Relaxed surfaces of La2Sn2O7 (Fd-3m)

Miller indices refer to the conventional cell with roughly a = 10.7 Å. A slab's termination, or an adsorbate's site, needn't be the most stable one. Unless it was free, the lattice is the bulk crystal's, which may come from another functional.

A (331) slab (20 La, 70 O and 20 Sn atoms), relaxed in r2SCAN with the first 43 atoms held:
110
Lattice="7.5856 0 0 3.7928 16.5325 0 0 0 28.3897" pbc="T T F"
Sn 3.793 6.091 11.93
Sn 7.586 6.091 11.93
La 5.689 14.357 11.93
Sn 9.482 14.357 11.93
O 5.689 5.257 12.127
O 3.45 13.13 12.571
O 7.928 13.13 12.571
O 1.896 2.647 12.742
O 5.689 2.175 12.853
O 4.135 7.753 13.135
O 7.243 7.753 13.135
La 3.793 0.87 13.161
La 7.586 0.87 13.161
Sn 5.689 9.136 13.161
La 9.482 9.136 13.161
O 4.135 10.52 13.186
O 7.243 10.52 13.186
O 5.689 16.097 13.469
O 9.482 15.626 13.58
O 3.45 5.142 13.751
O 7.928 5.142 13.751
O 5.689 13.016 14.195
Sn 1.896 3.916 14.391
La 5.689 3.916 14.391
Sn 3.793 12.182 14.391
Sn 7.586 12.182 14.391
O 9.482 11.348 14.588
O 3.45 2.689 15.032
O 7.928 2.689 15.032
O 5.689 8.737 15.203
O 1.896 8.266 15.314
O 4.135 0.079 15.648
O 7.243 0.079 15.648
La 3.793 6.961 15.622
La 7.586 6.961 15.622
O 3.45 13.844 15.596
O 7.928 13.844 15.596
La 5.689 15.227 15.622
Sn 9.482 15.227 15.622
O 5.689 5.656 15.93
O 1.896 5.185 16.041
O 4.135 11.233 16.212
O 7.243 11.233 16.212
O 1.896 6.608 7.933
O 5.689 6.922 7.928
La 3.804 5.399 8.337
La 7.575 5.399 8.337
O 5.689 4.006 8.568
O 1.896 3.692 8.671
O 5.689 0.33 8.941
O 4.016 9.545 9.022
O 7.362 9.545 9.022
O 5.689 15.996 9.204
Sn 5.689 8.359 9.415
La 9.482 8.374 9.388
Sn 3.795 0.062 9.601
Sn 7.583 0.062 9.601
O 4.147 7.021 10.15
O 7.231 7.021 10.15
O 9.482 13.098 10.329
O 5.689 12.695 10.466
O 3.488 1.726 10.61
O 7.891 1.726 10.61
Sn 1.896 3.167 10.602
La 5.689 3.227 10.619
La 3.809 11.358 10.638
La 7.57 11.358 10.638
O 3.496 4.417 10.796
O 7.883 4.417 10.796
O 9.482 10.055 11.079
O 5.689 9.534 11.161
O 7.874 15.618 11.302
O 11.09 15.618 11.302
O 1.896 6.893 11.782
O 5.689 2.651 16.674
La 9.482 10.184 16.728
Sn 5.689 10.055 16.764
Sn 3.812 1.75 16.862
Sn 7.567 1.75 16.862
O 1.896 0.956 17.111
O 4.106 8.779 17.438
O 7.272 8.779 17.438
O 9.482 14.689 17.627
O 5.689 14.477 17.913
O 3.463 3.478 18.016
O 7.915 3.478 18.016
Sn 1.896 4.723 17.955
La 5.689 4.651 18.16
O 3.405 6.077 18.334
O 7.974 6.077 18.334
O 5.689 11.237 18.444
La 3.793 13.122 18.417
La 7.585 13.122 18.417
O 4.203 0.801 18.61
O 7.175 0.801 18.61
O 9.482 11.624 18.595
Sn 9.482 16.017 19.134
Sn 3.876 7.858 19.192
Sn 7.502 7.858 19.192
O 5.689 6.895 19.349
La 5.689 16.28 19.283
O 9.482 8.455 19.405
O 3.552 15.038 19.852
O 7.827 15.038 19.852
Sn 5.689 10.732 20.388
O 4.209 9.253 20.564
O 7.169 9.253 20.564
La 9.482 10.644 20.639
O 4.025 11.87 20.611
O 7.354 11.87 20.611

A (331) slab (20 La, 70 O and 20 Sn atoms), relaxed in r2SCAN with the first 42 atoms held:
110
Lattice="7.5856 0 0 3.7928 16.5325 0 0 0 27.7745" pbc="T T F"
O 1.896 6.925 11.734
Sn 3.793 6.091 11.93
Sn 7.586 6.091 11.93
La 5.689 14.357 11.93
Sn 9.482 14.357 11.93
O 5.689 5.257 12.127
O 3.45 13.13 12.571
O 7.928 13.13 12.571
O 1.896 2.647 12.742
O 5.689 2.175 12.853
O 4.135 7.753 13.135
O 7.243 7.753 13.135
La 3.793 0.87 13.161
La 7.586 0.87 13.161
Sn 5.689 9.136 13.161
La 9.482 9.136 13.161
O 4.135 10.52 13.186
O 7.243 10.52 13.186
O 5.689 16.097 13.469
O 9.482 15.626 13.58
O 3.45 5.142 13.751
O 7.928 5.142 13.751
O 5.689 13.016 14.195
Sn 1.896 3.916 14.391
La 5.689 3.916 14.391
Sn 3.793 12.182 14.391
Sn 7.586 12.182 14.391
O 9.482 11.348 14.588
O 3.45 2.689 15.032
O 7.928 2.689 15.032
O 5.689 8.737 15.203
O 1.896 8.266 15.314
O 4.135 0.079 15.648
O 7.243 0.079 15.648
La 3.793 6.961 15.622
La 7.586 6.961 15.622
O 3.45 13.844 15.596
O 7.928 13.844 15.596
La 5.689 15.227 15.622
Sn 9.482 15.227 15.622
O 5.689 5.656 15.93
O 1.896 5.185 16.041
O 1.896 6.558 7.921
O 5.689 6.851 7.912
La 5.689 13.68 8.116
O 3.561 12.487 8.16
O 7.817 12.487 8.16
O 7.972 15.09 8.223
O 10.992 15.09 8.223
La 3.793 5.306 8.346
La 7.586 5.306 8.346
Sn 9.482 13.626 8.361
O 5.689 3.981 8.527
O 1.896 3.669 8.655
O 4.036 9.441 8.993
O 7.343 9.441 8.993
O 5.689 0.82 9.445
Sn 5.689 8.261 9.408
La 9.482 8.29 9.37
O 5.689 15.827 9.494
Sn 7.656 16.505 9.583
Sn 11.308 16.505 9.583
O 4.143 6.994 10.14
O 7.236 6.994 10.14
O 5.689 12.794 10.206
O 9.482 13.157 10.311
La 3.818 11.273 10.465
La 7.561 11.273 10.465
O 0.383 1.649 10.614
O 3.41 1.649 10.614
Sn 1.896 3.098 10.599
La 5.689 3.069 10.558
O 3.485 4.399 10.792
O 7.893 4.399 10.792
O 9.482 10.072 11.017
O 5.689 9.527 11.131
O 7.892 15.577 11.357
O 11.072 15.577 11.357
O 4.092 11.199 16.192
O 7.286 11.199 16.192
O 5.689 2.641 16.708
La 9.482 10.213 16.764
Sn 3.798 1.703 16.861
Sn 7.58 1.703 16.861
Sn 5.689 10.124 16.859
O 1.896 0.938 17.12
O 4.091 8.79 17.543
O 7.287 8.79 17.543
O 9.482 14.722 17.583
O 5.689 14.515 17.842
Sn 1.896 4.676 17.934
O 3.458 3.438 18.022
O 7.921 3.438 18.022
La 5.689 4.505 18.097
La 3.793 13.07 18.174
La 7.585 13.07 18.174
O 3.468 6.021 18.305
O 7.91 6.021 18.305
O 5.689 11.458 18.412
O 9.482 11.79 18.369
O 4.211 0.765 18.619
O 7.168 0.765 18.619
Sn 9.482 15.949 19.149
Sn 3.79 7.781 19.217
Sn 7.588 7.781 19.217
La 5.689 16.206 19.294
O 5.689 7.325 19.825
O 1.896 8.22 19.788
O 3.568 14.944 19.82
O 7.811 14.944 19.82

A (111) slab (32 La, 112 O and 32 Sn atoms), relaxed in r2SCAN with the first 76 atoms held:
176
Lattice="15.1712 0 0 -7.5856 13.1387 0 0 0 28.0273" pbc="T T F"
Sn 0 0 11.971
Sn 3.793 0 11.971
Sn 7.586 0 11.971
Sn 11.378 0 11.971
Sn -1.896 3.285 11.971
La 1.896 3.285 11.971
Sn 5.689 3.285 11.971
La 9.482 3.285 11.971
Sn -3.793 6.569 11.971
Sn 0 6.569 11.971
Sn 3.793 6.569 11.971
Sn 7.586 6.569 11.971
Sn -5.689 9.854 11.971
La -1.896 9.854 11.971
Sn 1.896 9.854 11.971
La 5.689 9.854 11.971
O -0.342 1.992 12.465
O 4.135 1.992 12.465
O 7.243 1.992 12.465
O 11.721 1.992 12.465
O 1.896 5.87 12.465
O 9.482 5.87 12.465
O -4.135 8.561 12.465
O 0.342 8.561 12.465
O 3.45 8.561 12.465
O 7.928 8.561 12.465
O -1.896 12.439 12.465
O 5.689 12.439 12.465
O -1.896 3.68 14.014
O 5.689 3.68 14.014
O -3.45 6.372 14.014
O -0.342 6.372 14.014
O 4.135 6.372 14.014
O 7.243 6.372 14.014
O -5.689 10.249 14.014
O 1.896 10.249 14.014
O -7.243 12.941 14.014
O -4.135 12.941 14.014
O 0.342 12.941 14.014
O 3.45 12.941 14.014
O 1.896 3.285 14.293
O 9.482 3.285 14.293
O -1.896 9.854 14.293
O 5.689 9.854 14.293
La 0 2.19 15.067
La 3.793 2.19 15.067
La 7.586 2.19 15.067
La 11.378 2.19 15.067
Sn -1.896 5.474 15.067
La 1.896 5.474 15.067
Sn 5.689 5.474 15.067
La 9.482 5.474 15.067
La -3.793 8.759 15.067
La 0 8.759 15.067
La 3.793 8.759 15.067
La 7.586 8.759 15.067
Sn -5.689 12.044 15.067
La -1.896 12.044 15.067
Sn 1.896 12.044 15.067
La 5.689 12.044 15.067
O 5.689 1.095 15.842
O 13.275 1.095 15.842
O 1.896 7.664 15.842
O 9.482 7.664 15.842
O 1.896 0.7 16.121
O 9.482 0.7 16.121
O -0.342 4.577 16.121
O 4.135 4.577 16.121
O 7.243 4.577 16.121
O 11.721 4.577 16.121
O -1.896 7.269 16.121
O 5.689 7.269 16.121
O -4.135 11.147 16.121
O 0.342 11.147 16.121
O 3.45 11.147 16.121
O 7.928 11.147 16.121
O 7.313 2.06 7.978
O 11.651 2.06 7.978
O 9.482 5.738 7.96
O -4.021 8.627 7.96
O 0.249 8.588 7.978
O 3.544 8.588 7.978
O 7.814 8.627 7.96
O -1.92 12.345 7.978
O 5.713 12.345 7.978
O -1.849 5.447 8.099
O 5.642 5.447 8.099
O 1.896 12.044 8.136
O -5.689 12.098 8.099
La 9.482 1.088 8.807
La 7.647 4.45 8.776
La 11.317 4.45 8.776
La -1.988 7.682 8.776
La 5.781 7.682 8.776
Sn 9.482 7.664 8.817
La -3.823 10.861 8.776
La 7.616 10.861 8.776
La 0.006 10.953 8.807
La 3.786 10.953 8.807
Sn 5.9 0.973 8.921
Sn 13.064 0.973 8.921
Sn 1.896 7.908 8.921
La 1.896 0.898 9.106
La -0.171 4.478 9.106
La 3.964 4.478 9.106
O 1.896 3.285 9.376
O 9.482 3.292 9.674
O -1.903 9.85 9.674
O 5.695 9.85 9.674
O 4.097 0.392 9.894
O 14.867 0.392 9.894
O 5.502 2.825 9.894
O 13.462 2.825 9.894
O 0.492 6.637 9.894
O 3.301 6.637 9.894
O 7.34 0.142 9.986
O 11.624 0.142 9.986
O 7.927 6.766 9.96
O 11.038 6.766 9.96
O 9.482 9.46 9.96
O 1.896 9.571 9.986
O 7.183 4.567 11.428
O 11.781 4.567 11.428
O -1.857 7.222 11.428
O 5.65 7.222 11.428
O -4.156 11.204 11.428
O 7.949 11.204 11.428
O 1.896 0.742 11.527
O 9.482 0.72 11.525
O -0.306 4.556 11.527
O 4.098 4.556 11.527
O 0.324 11.136 11.525
O 3.468 11.136 11.525
O 9.482 5.359 17.392
O -3.693 8.817 17.392
O 7.486 8.817 17.392
O 7.858 2.303 17.653
O 11.106 2.303 17.653
O -0.234 8.938 17.653
O 4.027 8.938 17.653
O -1.858 11.751 17.653
O 5.651 11.751 17.653
O 0.363 2.399 17.946
O 3.43 2.399 17.946
O 1.896 5.056 17.946
Sn 1.896 0.911 18.114
Sn 9.482 1.086 18.097
Sn -0.159 4.471 18.114
Sn 3.952 4.471 18.114
Sn 0.008 10.953 18.097
Sn 3.785 10.953 18.097
Sn 7.77 4.412 18.17
Sn 11.194 4.412 18.17
La 9.482 7.664 18.212
Sn -2.017 7.807 18.17
Sn 5.81 7.807 18.17
Sn -3.729 10.773 18.17
Sn 7.522 10.773 18.17
La 5.709 1.084 18.274
La 13.255 1.084 18.274
La 1.896 7.687 18.274
O -1.972 3.668 18.622
O 5.765 3.668 18.622
O -0.37 6.443 18.622
O 4.162 6.443 18.622
O -7.291 12.882 18.622
O -4.087 12.882 18.622
O -3.464 6.38 18.686
O 7.257 6.38 18.686
O -5.689 10.234 18.686
O 1.896 10.256 18.666
O 0.348 12.938 18.666
O 3.445 12.938 18.666
O 9.482 3.749 19.294
O -2.298 9.622 19.294
O 6.091 9.622 19.294
